Relaxed structures from a DFT study of the gas-phase ligand exchange IrCl(CO)3 + BH3 → IrH(CO)3 + BH2Cl

They can include metastable forms and fragments. Learned potentials proposed many of the starting structures.

The products' complex (1 B, 3 C, 1 Cl, 3 H, 1 Ir and 3 O atoms, singlet), relaxed in ωB97X-D3(BJ):
12
pbc="F F F"
Ir -0.257 -0.348 0.311
C -1.211 -1.444 1.509
O -1.79 -2.11 2.238
C 0.07 0.916 1.762
O 0.259 1.632 2.616
C -0.504 -1.669 -1.094
O -0.636 -2.437 -1.914
Cl 1.472 2.623 -0.611
B 0.791 1.029 -1.156
H 0.965 0.753 -2.308
H 1.356 0.053 -0.434
H -0.515 1.001 -0.919

An intermediate (1 B, 3 C, 1 Cl, 3 H, 1 Ir and 3 O atoms, singlet), relaxed in ωB97X-D3(BJ):
12
pbc="F F F"
Ir -0.514 -0.045 0.112
C -0.334 0.86 1.808
O -0.247 1.473 2.763
C -1.036 0.104 -1.741
O -1.35 0.284 -2.82
C -2.204 -0.778 0.602
O -3.217 -1.208 0.894
Cl 1.327 -1.81 0.124
B 1.902 -0.094 -0.358
H 0.851 0.868 -0.352
H 2.212 -0.039 -1.512
H 2.61 0.387 0.479

The reactants' complex (1 B, 3 C, 1 Cl, 3 H, 1 Ir and 3 O atoms, singlet), relaxed in ωB97X-D3(BJ):
12
pbc="F F F"
Ir -0.038 -0.256 -0.883
C -0.14 -1.761 0.23
O -0.203 -2.688 0.889
C 1.921 -0.289 -0.914
O 3.048 -0.256 -0.921
C -1.975 0.029 -0.841
O -3.082 0.243 -0.807
Cl 0.073 1.452 -2.448
B 0.091 0.813 1.308
H 0.168 1.904 0.806
H -0.955 0.486 1.81
H 1.091 0.323 1.769
